Relaxed point defects in NaCd2GaTe4 (Pmn21)

Each is one defect in a periodic cell, named by the atoms that it adds and removes. Nearby atoms may have rearranged, and its site needn't be the most stable one. Unless it was free, the lattice is the bulk crystal's, which may come from another functional.

Te in place of one Na atom (Cd12Ga6Na5Te25, charge +2, atomic moments summing to 0.6 μB), loosely relaxed in r2SCAN:
48
Lattice="0 7.8206 -7.5308 9.5064 0 -7.5308 -9.5064 -7.8206 -7.5308" pbc="T T T"
Ga 0.002 -1.38 -18.803
Cd 2.254 2.581 -18.757
Te -0.016 1.118 -18.004
Te -2.158 -2.52 -17.893
Te 0.451 -6.693 -15.278
Cd 2.359 -2.344 -15.209
Ga -4.676 1.283 -15.175
Cd -2.455 -2.671 -15.066
Ga 4.715 1.447 -15.054
Cd 6.944 5.203 -15.126
Na -0.094 1.202 -14.898
Te -4.772 -1.176 -14.268
Te -2.602 -5.372 -14.156
Te 2.531 2.539 -14.155
Te -2.676 2.599 -14.151
Te -0.05 -1.659 -13.945
Na 4.762 6.468 -11.376
Cd -6.995 -5.155 -11.343
Cd -2.308 -5.249 -11.298
Ga -0.029 -1.437 -11.332
Na 4.736 -1.253 -11.319
Cd 2.322 2.545 -11.329
Cd -2.339 2.575 -11.324
Cd 7.006 2.693 -11.311
Na -4.676 -1.088 -11.217
Te -0.03 1.109 -10.613
Te -7.278 -2.481 -10.487
Te -2.19 -2.572 -10.407
Te 2.147 -2.542 -10.435
Te 2.2 5.238 -10.375
Te -2.189 5.273 -10.4
Te -4.72 -6.379 -10.242
Te 4.717 1.534 -10.167
Te -4.773 1.702 -10.142
Cd -2.421 -2.554 -7.575
Cd 2.303 -2.628 -7.591
Na -0.011 1.24 -7.6
Ga 4.711 1.348 -7.557
Cd 2.429 5.215 -7.562
Te 4.641 -1.18 -6.836
Te -4.767 -1.102 -6.815
Te -6.798 -5.175 -6.702
Te -2.575 2.54 -6.604
Te 2.567 2.539 -6.627
Te -0.031 -1.522 -6.366
Te -0.061 6.15 -6.387
Ga 0.023 -1.552 -3.756
Te 0.035 1.183 -3.103

Te in place of one Cd atom (Cd11Ga6Na6Te25, charge +1, atomic moments summing to 0.6 μB), relaxed in r2SCAN:
48
Lattice="0 7.8206 -7.5308 9.5064 0 -7.5308 -9.5064 -7.8206 -7.5308" pbc="T T T"
Ga -0.042 -1.527 -18.867
Te -0.265 1 -17.986
Te -2.205 -2.613 -17.918
Cd 2.448 -2.464 -15.167
Cd -2.449 -2.632 -15.088
Ga -4.623 1.32 -15.09
Ga 4.826 1.466 -15.087
Cd 7.119 5.223 -15.1
Na 0.017 -6.574 -15.014
Na 0.061 1.116 -14.907
Te -4.742 -1.168 -14.259
Te -2.587 -5.309 -14.175
Te -2.509 2.543 -14.19
Te 2.619 2.518 -14.159
Te 0.015 -1.73 -13.92
Te 1.854 -5.044 -11.507
Cd -2.508 -5.186 -11.36
Na 4.832 -1.278 -11.378
Cd -7.211 -5.24 -11.342
Ga -0.025 -1.388 -11.329
Cd 7.154 2.517 -11.298
Cd -2.258 2.624 -11.347
Cd 2.395 2.584 -11.319
Na 4.763 6.561 -11.295
Na -4.757 -1.072 -11.201
Te 0.027 1.134 -10.587
Te -7.32 -2.529 -10.45
Te -2.184 -2.533 -10.415
Te -2.129 5.286 -10.397
Te 2.198 5.262 -10.394
Te 2.191 -2.373 -10.297
Te -4.824 -6.289 -10.171
Te 4.748 1.497 -10.17
Te -4.709 1.754 -10.159
Cd -2.363 -2.595 -7.58
Cd 2.425 5.224 -7.562
Na 0.034 1.232 -7.544
Ga 4.745 1.372 -7.548
Cd 2.428 -2.604 -7.402
Te -4.707 -1.106 -6.875
Te -6.828 -5.239 -6.773
Te 4.781 -1.159 -6.784
Te 2.597 2.543 -6.634
Te -2.517 2.558 -6.606
Te 0.011 -1.556 -6.384
Te 0.02 6.254 -6.41
Ga 0.035 -1.401 -3.762
Te 0.005 1.128 -2.983

Te in place of one Ga atom (Cd12Ga5Na6Te25, charge +2, atomic moments summing to 0.6 μB), relaxed in r2SCAN:
48
Lattice="0 7.8206 -7.5308 9.5064 0 -7.5308 -9.5064 -7.8206 -7.5308" pbc="T T T"
Cd 2.283 2.326 -19.021
Ga -0.022 -1.479 -18.829
Te 0.036 1.023 -17.975
Te -2.248 -2.509 -17.938
Na 0.026 -6.724 -15.153
Cd 2.597 -2.638 -15.19
Cd -2.621 -2.658 -15.134
Cd 7.061 5.255 -15.077
Ga -4.704 1.417 -15.042
Ga 4.726 1.459 -15.028
Na -0.022 1.071 -14.913
Te -2.548 -5.37 -14.321
Te -4.81 -1.111 -14.3
Te -2.542 2.502 -14.079
Te 2.516 2.483 -14.115
Te 6.887 2.589 -14.145
Te -0.005 -1.872 -14.029
Cd -2.186 -5.602 -11.579
Cd -7.181 -5.219 -11.412
Na 4.718 -1.298 -11.318
Cd 7.15 2.618 -11.315
Cd -2.371 2.746 -11.283
Cd 2.517 2.766 -11.305
Te -0.062 -1.405 -11.236
Na -4.756 -1.052 -11.197
Na 4.781 6.951 -11.212
Te -7.328 -2.544 -10.45
Te 0.054 1.486 -10.457
Te -2.406 -2.954 -10.383
Te -2.143 5.389 -10.374
Te 2.241 5.438 -10.431
Te 2.217 -2.824 -10.316
Te 4.77 1.495 -10.215
Te -4.65 -5.768 -10.085
Te -4.79 1.812 -10.105
Ga 4.725 1.342 -7.606
Cd 2.365 5.252 -7.599
Cd -2.415 -2.663 -7.491
Cd 2.419 -2.635 -7.398
Na -0.011 1.308 -7.38
Te -4.718 -1.113 -6.823
Te -6.942 -5.315 -6.726
Te 4.724 -1.147 -6.739
Te 2.627 2.574 -6.688
Te -0.014 -1.555 -6.459
Te -0.022 6.189 -6.375
Ga 0.022 -1.355 -3.829
Te 0.017 1.183 -3.099

Na in place of one Te atom (Cd12Ga6Na7Te23, charge +1), relaxed in r2SCAN:
48
Lattice="0 7.8206 -7.5308 9.5064 0 -7.5308 -9.5064 -7.8206 -7.5308" pbc="T T T"
Cd 2.352 1.991 -19.204
Ga 0.065 -1.439 -18.937
Te -0.054 1.137 -18.074
Te -2.094 -2.56 -17.984
Cd 2.367 -2.463 -15.289
Cd -2.363 -2.562 -15.152
Ga -4.668 1.395 -15.194
Cd 7.195 5.181 -15.174
Na -0.009 -6.46 -15.068
Ga 4.655 1.492 -15.117
Na -0.084 0.715 -14.792
Te -4.677 -1.103 -14.326
Te -2.494 2.591 -14.296
Te -2.654 -5.251 -14.238
Te 2.424 2.514 -14.163
Te 6.845 2.562 -14.175
Te 0.076 -2.06 -13.773
Cd 2.539 5.318 -13.845
Cd -7.156 -5.16 -11.407
Cd -2.39 -5.079 -11.413
Cd -2.207 2.676 -11.443
Na 4.915 6.673 -11.363
Cd 7.088 2.563 -11.335
Na -4.439 -0.925 -11.19
Cd 2.22 2.581 -11.201
Ga 0.789 -1.628 -11.097
Na 4.292 -1.484 -11.099
Te -0.044 1.053 -10.691
Te -7.165 -2.415 -10.582
Te 2.176 5.385 -10.558
Te -2.247 5.358 -10.479
Te -1.899 -2.483 -10.415
Te -4.742 -6.202 -10.274
Te 4.674 1.489 -10.244
Te -4.801 2.046 -10.178
Na 0.33 -3.951 -8.747
Cd -2.621 -2.529 -7.69
Na -0.081 1.289 -7.677
Ga 4.675 1.464 -7.605
Cd 2.505 5.306 -7.63
Te 4.846 -1.109 -6.908
Te -6.818 -5.227 -6.82
Te -4.85 -1.049 -6.785
Te 2.5 2.595 -6.729
Te 0.052 6.321 -6.505
Te -0.081 -1.492 -6.438
Ga -0.081 -1.282 -3.809
Te -0.006 1.239 -3.053

Na in place of one Te atom (Cd12Ga6Na7Te23, charge +3), relaxed in r2SCAN:
48
Lattice="0 7.8206 -7.5308 9.5064 0 -7.5308 -9.5064 -7.8206 -7.5308" pbc="T T T"
Cd 2.481 1.922 -19.248
Ga 0.09 -1.41 -18.907
Te 0.015 1.206 -18.165
Te -2.112 -2.465 -18.005
Ga -4.597 1.418 -15.253
Cd -2.503 -2.601 -15.206
Cd 2.643 -2.465 -15.194
Na 0.073 -6.529 -15.094
Na -0.031 0.567 -15.106
Ga 4.732 1.511 -15.078
Cd 7.266 5.244 -15.103
Te -2.588 -5.291 -14.326
Te -4.662 -1.04 -14.292
Te -2.387 2.551 -14.318
Te 2.418 2.447 -14.236
Te 6.878 2.628 -14.152
Te 4.731 -0.976 -14.095
Te 0.078 -2.156 -13.785
Cd 2.6 5.245 -13.766
Na 5.003 6.714 -11.747
Ga -0.495 -1.045 -11.582
Cd -2.362 -5.186 -11.537
Cd -2.28 2.769 -11.478
Cd -7.081 -5.119 -11.381
Cd 2.37 2.603 -11.356
Cd 7.208 2.64 -11.324
Na -4.544 -1.025 -11.182
Na 4.619 -1.37 -10.836
Te -0.026 1.229 -10.556
Te 2.302 5.395 -10.621
Te -7.186 -2.407 -10.459
Te -2.072 5.37 -10.422
Te -4.677 -6.257 -10.328
Te 4.76 1.614 -10.28
Te -2.034 -2.594 -10.242
Te -4.718 1.908 -10.167
Na 0.23 -4.047 -8.581
Ga 4.687 1.485 -7.653
Cd 2.58 5.322 -7.67
Na -0.027 1.36 -7.462
Te 4.72 -1.194 -7.371
Cd -2.546 -2.468 -7.325
Te -6.759 -5.221 -6.851
Te 2.582 2.652 -6.708
Te 0.139 6.303 -6.465
Te 0.014 -1.46 -6.441
Ga 0.038 -1.248 -3.812
Te 0.077 1.269 -3.063

Na in place of one Te atom (Cd12Ga6Na7Te23, charge -1), relaxed in r2SCAN:
48
Lattice="0 7.8206 -7.5308 9.5064 0 -7.5308 -9.5064 -7.8206 -7.5308" pbc="T T T"
Ga 0.01 -1.31 -18.886
Cd 2.618 2.833 -18.626
Te 0.111 1.235 -18.105
Te -2.223 -2.419 -18.025
Cd -2.427 -2.556 -15.186
Cd 2.298 -2.582 -15.24
Ga -4.709 1.421 -15.07
Ga 4.745 1.408 -15.105
Cd 7.03 5.303 -15.124
Na 0.066 -6.36 -14.895
Te -4.761 -1.137 -14.319
Te 2.613 2.686 -14.26
Te -2.717 -5.269 -14.197
Te -2.514 2.572 -14.182
Na 0.09 0.827 -13.872
Te -0.01 -2.14 -13.726
Na 4.692 6.702 -11.609
Cd -7.182 -5.256 -11.395
Cd 7.18 2.68 -11.387
Cd 2.324 2.886 -11.36
Cd -2.282 -5.136 -11.332
Na -4.492 -1.51 -11.26
Cd -2.323 2.79 -11.283
Na 4.299 -1.214 -11.228
Ga 0.756 -1.464 -11.028
Te 0.036 1.368 -10.731
Te -7.322 -2.524 -10.528
Te 2.127 5.535 -10.403
Te 4.708 1.684 -10.305
Te -4.733 -6.19 -10.188
Te -1.817 -2.537 -10.229
Te -4.568 1.345 -10.201
Cd 3.042 -3.131 -8.993
Na 0.013 -4.309 -8.425
Na -0.042 1.083 -7.685
Ga 4.673 1.377 -7.684
Cd 2.373 5.264 -7.573
Cd -2.539 -2.437 -7.435
Te 4.48 -1.246 -7.182
Te -4.922 -1.107 -6.753
Te 2.494 2.53 -6.721
Te -2.558 2.576 -6.694
Te -6.752 -5.165 -6.486
Te -0.047 6.352 -6.458
Te 0.02 -1.68 -6.43
Ga -0.119 -1.302 -3.866
Te -0.043 1.224 -2.987
Te -2.351 -2.323 -2.916

Na in place of one Te atom (Cd12Ga6Na7Te23, charge -3), loosely relaxed in r2SCAN:
48
Lattice="0 7.8206 -7.5308 9.5064 0 -7.5308 -9.5064 -7.8206 -7.5308" pbc="T T T"
Ga -0.034 -1.356 -18.931
Te -2.266 -2.567 -18.186
Te 0.124 1.179 -18.241
Na 0.099 3.408 -16.011
Cd -2.345 -2.528 -15.358
Cd 2.332 -2.67 -15.316
Ga -4.678 1.421 -15.159
Ga 4.742 1.413 -15.179
Cd 7.052 5.228 -15.038
Na 0.146 -6.288 -14.758
Te -4.701 -1.155 -14.416
Te -2.687 -5.214 -14.259
Te -2.442 2.522 -14.235
Te 2.658 2.685 -14.239
Te -0.013 -2.171 -13.876
Na 0.219 0.777 -13.758
Cd -7.214 -5.261 -11.4
Cd -2.209 -5.148 -11.393
Cd 7.109 2.484 -11.383
Cd 2.309 2.757 -11.39
Na 4.671 6.719 -11.383
Na 4.225 -1.448 -11.274
Na -4.426 -1.279 -11.288
Cd -2.363 2.735 -11.287
Cd 2.289 -4.365 -11.018
Ga 1.035 -1.69 -11.012
Te -0.02 1.337 -10.725
Te -7.291 -2.519 -10.617
Te 2.109 5.43 -10.384
Te -4.699 -6.114 -10.263
Te -1.7 -2.536 -10.331
Te 4.663 1.487 -10.263
Te -4.783 1.577 -10.258
Cd 2.254 -2.092 -8.506
Na 0.012 0.988 -7.744
Cd -2.491 -2.503 -7.566
Ga 4.742 1.327 -7.604
Cd 2.409 5.227 -7.566
Te 4.642 -1.197 -6.887
Te -4.865 -1.14 -6.85
Te -2.515 2.471 -6.703
Te 2.511 2.482 -6.725
Te -6.634 -5.17 -6.497
Te -0.004 6.348 -6.519
Te -0.01 -1.701 -6.321
Ga -0.169 -1.342 -3.742
Te -0.034 1.207 -2.888
Te -2.411 -2.382 -2.828

Na in place of one Te atom (Cd12Ga6Na7Te23, charge +2, atomic moments summing to 0.5 μB), relaxed in r2SCAN:
48
Lattice="0 7.8206 -7.5308 9.5064 0 -7.5308 -9.5064 -7.8206 -7.5308" pbc="T T T"
Cd 2.379 1.932 -19.232
Ga 0.072 -1.446 -18.894
Te -0.033 1.15 -18.083
Te -2.125 -2.525 -18.003
Cd -2.478 -2.584 -15.191
Cd 2.466 -2.473 -15.21
Ga -4.641 1.382 -15.227
Na 0.022 -6.479 -15.072
Ga 4.683 1.512 -15.108
Cd 7.262 5.192 -15.094
Na -0.073 0.614 -14.881
Te -2.639 -5.28 -14.273
Te -4.693 -1.086 -14.293
Te -2.456 2.562 -14.304
Te 2.406 2.473 -14.191
Te 6.862 2.569 -14.155
Te 0.037 -2.165 -13.791
Cd 2.527 5.272 -13.844
Na 4.942 6.663 -11.639
Cd -2.379 -5.174 -11.469
Cd -2.291 2.74 -11.468
Cd -7.102 -5.143 -11.376
Ga 0.185 -1.398 -11.254
Cd 2.268 2.597 -11.279
Cd 7.152 2.576 -11.316
Na -4.508 -0.933 -11.186
Na 4.566 -1.355 -11.026
Te -0.078 1.178 -10.627
Te 2.252 5.392 -10.583
Te -7.174 -2.417 -10.5
Te -2.138 5.364 -10.411
Te -4.713 -6.284 -10.306
Te -2.051 -2.561 -10.328
Te 4.696 1.589 -10.252
Te -4.796 2.012 -10.173
Na 0.142 -4.064 -8.583
Na -0.043 1.323 -7.6
Ga 4.668 1.46 -7.618
Cd 2.522 5.299 -7.649
Cd -2.599 -2.498 -7.513
Te 4.752 -1.187 -7.221
Te -6.783 -5.238 -6.835
Te -4.832 -1.011 -6.692
Te 2.532 2.615 -6.698
Te 0.103 6.335 -6.461
Te -0.061 -1.467 -6.425
Ga -0.005 -1.269 -3.79
Te 0.046 1.251 -3.043

Na in place of one Te atom (Cd12Ga6Na7Te23, charge -2, atomic moments summing to 0.5 μB), relaxed in r2SCAN:
48
Lattice="0 7.8206 -7.5308 9.5064 0 -7.5308 -9.5064 -7.8206 -7.5308" pbc="T T T"
Ga -0.013 -1.335 -18.934
Te 0.102 1.238 -18.322
Te -2.241 -2.479 -18.092
Na -0.068 3.282 -16.052
Cd 2.352 -2.635 -15.275
Cd -2.398 -2.529 -15.247
Cd 7.057 5.285 -15.164
Ga -4.705 1.444 -15.086
Ga 4.754 1.406 -15.128
Na 0.153 -6.298 -14.765
Te -4.735 -1.131 -14.351
Te -2.707 -5.251 -14.275
Te -2.465 2.537 -14.188
Te 2.589 2.584 -14.231
Te 0.007 -2.192 -13.79
Na 0.108 0.761 -13.712
Na 4.718 6.748 -11.544
Cd -7.189 -5.224 -11.402
Cd -2.308 -5.138 -11.414
Cd 7.162 2.596 -11.368
Cd 2.326 2.795 -11.364
Na -4.462 -1.328 -11.252
Cd -2.325 2.762 -11.26
Na 4.24 -1.411 -11.235
Ga 0.844 -1.55 -11.027
Cd 2.444 -4.562 -10.871
Te 0.011 1.348 -10.656
Te -7.298 -2.49 -10.57
Te 2.179 5.47 -10.43
Te -1.789 -2.548 -10.309
Te 4.693 1.538 -10.32
Te -4.731 -6.144 -10.207
Te -4.7 1.526 -10.214
Cd 2.441 -2.691 -8.562
Ga 4.691 1.354 -7.683
Na -0.048 1.081 -7.641
Cd 2.402 5.26 -7.599
Cd -2.466 -2.483 -7.518
Te 4.567 -1.225 -7.078
Te -4.843 -1.133 -6.8
Te 2.513 2.524 -6.734
Te -2.561 2.568 -6.684
Te 0.12 -1.727 -6.49
Te -0.021 6.337 -6.522
Te -6.653 -5.121 -6.413
Ga -0.063 -1.322 -3.885
Te -2.33 -2.334 -2.951
Te -0.009 1.213 -2.957

Na in place of one Ga atom (Cd12Ga5Na7Te24, charge -1, atomic moments summing to 0.6 μB), relaxed in r2SCAN:
48
Lattice="0 7.8206 -7.5308 9.5064 0 -7.5308 -9.5064 -7.8206 -7.5308" pbc="T T T"
Ga 0.029 -1.505 -18.945
Cd 2.374 2.478 -18.881
Te -0.005 1.023 -18.236
Te -2.189 -2.605 -18.087
Cd -2.357 -2.583 -15.255
Cd 2.343 -2.626 -15.324
Na -0.036 1.236 -15.22
Na -0.024 -6.618 -15.067
Ga 4.686 1.312 -15.055
Cd 7.063 5.165 -15.141
Ga -4.741 1.347 -14.986
Te 0.022 -1.603 -14.26
Te -4.694 -1.208 -14.266
Te -2.61 -5.272 -14.202
Te -2.582 2.445 -13.987
Te 2.545 2.394 -13.99
Na 0.135 -0.642 -11.551
Cd -7.096 -5.257 -11.363
Cd -2.322 -5.249 -11.353
Cd 7.066 2.528 -11.406
Na 4.87 6.754 -11.384
Na 4.334 -1.323 -11.28
Na -4.355 -1.35 -11.175
Cd -2.343 2.838 -11.141
Cd 2.287 2.861 -11.137
Te -7.198 -2.529 -10.626
Te 2.268 5.592 -10.354
Te 1.781 -2.817 -10.22
Te -1.703 -2.737 -10.223
Te -4.737 1.522 -10.155
Te 4.669 1.542 -10.22
Te -4.71 -6.183 -10.09
Te -0.03 1.803 -10.048
Ga 4.762 1.358 -7.602
Cd -2.471 -2.752 -7.512
Cd 2.411 -2.788 -7.483
Cd 2.463 5.206 -7.54
Na -0.002 1.045 -7.166
Te 4.705 -1.201 -6.857
Te -4.804 -1.254 -6.83
Te -6.922 -5.286 -6.662
Te -2.634 2.474 -6.69
Te 2.606 2.493 -6.663
Te -0.009 6.163 -6.503
Te -0.011 -1.81 -6.289
Ga -0.023 -1.34 -3.724
Te -0.016 1.235 -3.091
Te -2.344 -2.233 -2.877

Cd in place of one Te atom (Cd13Ga6Na6Te23, charge +4), relaxed in r2SCAN:
48
Lattice="0 7.8206 -7.5308 9.5064 0 -7.5308 -9.5064 -7.8206 -7.5308" pbc="T T T"
Ga 0.062 -2.07 -18.895
Cd 2.972 3.065 -18.842
Te -2.156 -2.64 -17.832
Na 0.025 -4.068 -16.088
Ga -4.845 1.315 -15.007
Cd 6.996 5.033 -15.046
Cd -2.527 -2.579 -14.905
Cd 2.539 -2.515 -14.86
Ga 4.792 1.382 -14.932
Cd -0.005 -6.93 -14.776
Na -0.097 1.316 -14.478
Te -4.852 -1.219 -14.231
Te 2.618 2.534 -14.132
Te -2.408 -5.393 -14.022
Te -2.79 2.556 -14.048
Te -0.012 -1.639 -13.921
Cd -2.892 -4.873 -11.284
Ga -0.002 -1.451 -11.295
Cd 2.286 2.498 -11.335
Na 4.694 6.339 -11.301
Cd -7.141 -5.462 -11.167
Na -4.693 -1.256 -11.245
Cd 7.19 2.364 -11.25
Cd -2.398 2.566 -11.218
Na 4.767 -0.836 -11.03
Te -0.049 1.097 -10.624
Te -7.231 -2.675 -10.269
Te 2.219 -2.341 -10.261
Te -2.319 5.248 -10.32
Te 2.118 5.152 -10.322
Te -2.14 -2.494 -10.196
Te -4.767 -6.518 -10.095
Te -4.721 1.44 -10.031
Te 4.747 1.982 -9.919
Na 0.125 1.159 -7.61
Cd 2.507 4.968 -7.559
Cd 2.334 -2.59 -7.395
Ga 4.823 1.28 -7.415
Cd -2.394 -2.589 -7.337
Te 4.769 -1.236 -6.749
Te -4.709 -1.131 -6.568
Te -7.094 -5.374 -6.523
Te -2.457 2.4 -6.523
Te 2.658 2.399 -6.429
Te 0.036 6.03 -6.395
Te -0.018 -1.53 -6.213
Ga -0.071 -1.606 -3.608
Te -0.006 1.009 -2.658

Cd in place of one Te atom (Cd13Ga6Na6Te23, charge -2), relaxed in r2SCAN:
48
Lattice="0 7.8206 -7.5308 9.5064 0 -7.5308 -9.5064 -7.8206 -7.5308" pbc="T T T"
Ga -0.018 -1.426 -18.979
Cd 2.397 2.642 -18.883
Te -0.001 1.132 -18.235
Te -2.182 -2.568 -18.042
Cd 2.268 -1.997 -15.263
Na 0.062 0.876 -15.23
Cd -2.39 -2.222 -15.097
Ga 4.844 1.278 -15.055
Cd 7.058 5.228 -15.131
Ga -4.876 1.413 -15.021
Na 0.036 -6.302 -14.942
Cd 2.526 4.995 -14.947
Te -4.983 -1.138 -14.352
Te -2.678 -5.057 -14.196
Te -2.52 2.247 -14.106
Te 2.591 2.284 -14.096
Cd -0.033 -1.831 -13.885
Cd -2.368 -5.161 -11.363
Ga 0.041 -1.459 -11.368
Cd -7.168 -5.265 -11.337
Na -4.594 -1.331 -11.332
Na 4.615 -1.266 -11.315
Cd -2.296 2.492 -11.254
Cd 2.312 2.49 -11.252
Cd 7.181 2.564 -11.342
Na 4.738 6.613 -11.215
Te -7.306 -2.533 -10.636
Te 0.008 1.111 -10.381
Te -2.247 5.242 -10.441
Te 2.168 5.212 -10.382
Te -2.109 -2.61 -10.2
Te 2.185 -2.611 -10.179
Te -4.753 1.482 -10.156
Te 4.78 1.535 -10.155
Te -4.763 -6.222 -10.137
Ga 4.786 1.373 -7.515
Cd 2.264 5.159 -7.536
Cd -2.333 -2.864 -7.426
Na -0.02 1.018 -7.37
Te -4.593 -1.234 -6.803
Te 4.76 -1.181 -6.716
Te -2.539 2.541 -6.661
Te 2.536 2.46 -6.652
Te -6.842 -4.917 -6.648
Te -0.088 6.394 -6.553
Te 0.082 -1.776 -6.317
Ga -0.013 -1.473 -3.732
Te -0.004 1.09 -2.982

Cd in place of one Te atom (Cd13Ga6Na6Te23, charge -4), relaxed in r2SCAN:
48
Lattice="0 7.8206 -7.5308 9.5064 0 -7.5308 -9.5064 -7.8206 -7.5308" pbc="T T T"
Ga -0.046 -1.425 -19.023
Cd 2.347 2.625 -18.938
Te 0.058 1.085 -18.094
Te -2.089 -2.682 -18.038
Cd 2.059 -2.253 -15.367
Cd -2.273 -1.27 -15.377
Ga 4.78 1.225 -15.097
Ga -4.822 1.325 -15.06
Na 0.041 -6.241 -14.983
Na 0.056 0.677 -15.029
Cd 2.352 4.863 -14.976
Cd 6.871 5.127 -15.042
Te -5.043 -1.232 -14.449
Te 2.525 2.178 -14.12
Te -2.491 2.297 -14.11
Te 9.254 6.453 -14.125
Te -2.058 -4.36 -13.988
Cd -0.168 -2.196 -13.853
Na -4.545 -1.359 -11.469
Cd 7.087 2.472 -11.456
Cd -7.135 -5.297 -11.425
Ga -0.08 -1.463 -11.396
Cd -2.19 -5.03 -11.286
Cd -2.287 2.491 -11.259
Cd 2.439 2.471 -11.268
Na 4.609 -1.204 -11.164
Na 4.806 6.522 -11.238
Te -7.284 -2.524 -10.728
Te 0.053 1.131 -10.432
Te -2.253 5.224 -10.391
Te 2.142 5.205 -10.39
Te -4.664 -6.229 -10.204
Te 2.102 -2.627 -10.236
Te -4.771 1.453 -10.204
Te 4.821 1.589 -10.072
Te -2.171 -2.491 -10.019
Cd 2.083 5.137 -7.526
Na 0.171 1.028 -7.413
Cd -2.559 -2.785 -7.262
Ga 5.325 1.447 -7.188
Te -2.506 2.373 -6.766
Te -6.773 -4.994 -6.695
Te 4.539 -1.435 -6.717
Te -4.864 -1.25 -6.734
Te 2.655 2.518 -6.679
Te -0.045 -1.766 -6.313
Ga -0.027 -1.47 -3.727
Te -0.005 1.096 -3.02

Cd in place of one Te atom (Cd13Ga6Na6Te23, charge +3, atomic moments summing to 0.5 μB), relaxed in r2SCAN:
48
Lattice="0 7.8206 -7.5308 9.5064 0 -7.5308 -9.5064 -7.8206 -7.5308" pbc="T T T"
Ga 0.127 -2.847 -19.118
Cd 2.949 2.995 -18.853
Te -2.089 -2.502 -17.734
Na 0.042 -3.984 -16.031
Cd 7.071 5.117 -15.102
Ga -4.837 1.296 -15.006
Cd -0.022 -6.888 -14.897
Cd -2.58 -2.57 -14.889
Ga 4.789 1.433 -14.904
Cd 2.576 -2.497 -14.817
Na -0.107 1.26 -14.632
Te -4.908 -1.213 -14.192
Te 2.571 2.538 -14.129
Te -2.765 2.551 -14.063
Te -2.44 -5.372 -14.047
Te -0.018 -1.649 -13.867
Na 4.786 6.215 -11.359
Cd -2.924 -4.927 -11.296
Ga -0.022 -1.462 -11.257
Cd 2.26 2.511 -11.319
Na -4.717 -1.268 -11.207
Cd -2.354 2.529 -11.237
Cd 7.12 2.612 -11.173
Cd -7.06 -5.385 -11.083
Na 4.75 -0.983 -10.995
Te -0.038 1.073 -10.524
Te -2.272 5.227 -10.378
Te 2.139 5.189 -10.376
Te -7.163 -2.669 -10.164
Te -2.168 -2.541 -10.194
Te 2.176 -2.429 -10.237
Te -4.735 -6.632 -10.098
Te -4.693 1.449 -10.015
Te 4.698 1.808 -9.989
Cd 2.391 5.043 -7.596
Na 0.107 1.29 -7.488
Cd 2.357 -2.564 -7.363
Ga 4.776 1.335 -7.436
Cd -2.4 -2.569 -7.332
Te 4.785 -1.196 -6.784
Te -7.079 -5.363 -6.534
Te -4.681 -1.08 -6.518
Te -2.511 2.513 -6.472
Te 2.682 2.495 -6.38
Te 0.014 6.143 -6.437
Te -0.015 -1.476 -6.254
Ga -0.052 -1.527 -3.639
Te -0.031 1.09 -2.741

Cd in place of one Te atom (Cd13Ga6Na6Te23, charge -1, atomic moments summing to 0.5 μB), relaxed in r2SCAN:
48
Lattice="0 7.8206 -7.5308 9.5064 0 -7.5308 -9.5064 -7.8206 -7.5308" pbc="T T T"
Ga 0.002 -1.397 -19
Cd 2.401 2.67 -18.819
Te 0.002 1.142 -18.224
Te -2.181 -2.558 -18.136
Cd -2.309 -2.389 -15.289
Cd 2.273 -2.368 -15.336
Na 0.017 0.967 -15.208
Ga 4.765 1.29 -15.054
Cd 7.051 5.207 -15.108
Na 0.009 -6.433 -14.951
Ga -4.81 1.418 -15.047
Te -4.803 -1.144 -14.401
Te -2.628 -5.101 -14.18
Te -2.529 2.332 -14.09
Te 2.545 2.345 -14.1
Cd -0.009 -1.902 -13.833
Cd -7.184 -5.28 -11.353
Cd -2.356 -5.128 -11.328
Ga 0.034 -1.426 -11.32
Na -4.587 -1.295 -11.347
Na 4.651 -1.263 -11.269
Cd 2.313 2.503 -11.25
Cd 7.182 2.528 -11.349
Cd -2.293 2.508 -11.229
Na 4.716 6.644 -11.191
Te -7.294 -2.529 -10.648
Te 0.012 1.126 -10.376
Te -2.236 5.246 -10.413
Te 2.169 5.225 -10.397
Te -2.122 -2.569 -10.189
Te 2.183 -2.57 -10.174
Te -4.758 1.492 -10.151
Te -4.76 -6.182 -10.145
Te 4.781 1.551 -10.148
Cd 2.389 5.186 -7.56
Ga 4.789 1.386 -7.521
Cd -2.427 -2.77 -7.403
Cd 2.475 -2.74 -7.391
Na -0.019 1.102 -7.37
Te -4.766 -1.234 -6.781
Te 4.773 -1.147 -6.7
Te -2.594 2.512 -6.652
Te 2.568 2.488 -6.658
Te -6.887 -5.072 -6.62
Te -0.026 6.301 -6.558
Te 0.017 -1.706 -6.321
Ga -0.02 -1.459 -3.727
Te -0.002 1.1 -2.972

Cd in place of one Te atom (Cd13Ga6Na6Te23, charge -3, atomic moments summing to 0.5 μB), relaxed in r2SCAN:
48
Lattice="0 7.8206 -7.5308 9.5064 0 -7.5308 -9.5064 -7.8206 -7.5308" pbc="T T T"
Ga -0.029 -1.375 -19.04
Cd 2.378 2.636 -18.885
Te -2.158 -2.592 -18.147
Te 0.012 1.131 -18.14
Cd -2.402 -1.734 -15.392
Cd 2.082 -2.179 -15.327
Na -0.007 0.638 -15.091
Ga 4.795 1.214 -15.068
Ga -4.847 1.435 -15.071
Cd 6.933 5.118 -15.056
Na -0.002 -6.263 -14.962
Cd 2.383 4.861 -14.935
Te -5.024 -1.112 -14.42
Te 2.511 2.151 -14.137
Te -2.507 2.274 -14.102
Te -2.206 -4.415 -14.042
Cd -0.166 -2.185 -13.813
Cd -7.162 -5.247 -11.415
Na -4.562 -1.355 -11.425
Cd 7.142 2.467 -11.428
Cd -2.266 -5.013 -11.278
Ga -0.047 -1.533 -11.344
Cd 2.408 2.438 -11.293
Na 4.726 6.596 -11.292
Cd -2.282 2.471 -11.243
Na 4.639 -1.174 -11.148
Te -7.311 -2.493 -10.684
Te 0.049 1.077 -10.455
Te -2.236 5.214 -10.403
Te 2.154 5.182 -10.41
Te -4.713 -6.193 -10.195
Te 2.143 -2.618 -10.199
Te -4.759 1.444 -10.177
Te 4.833 1.638 -10.078
Te -2.171 -2.5 -10.014
Cd 2.185 5.132 -7.563
Na 0.211 1.075 -7.428
Ga 5.286 1.407 -7.275
Cd -2.487 -2.792 -7.249
Te 4.6 -1.396 -6.77
Te -6.839 -4.963 -6.662
Te -4.826 -1.273 -6.716
Te -2.494 2.378 -6.742
Te 2.732 2.527 -6.657
Te -0.174 6.419 -6.61
Te -0.002 -1.721 -6.316
Ga -0.018 -1.472 -3.726
Te 0.015 1.103 -2.993
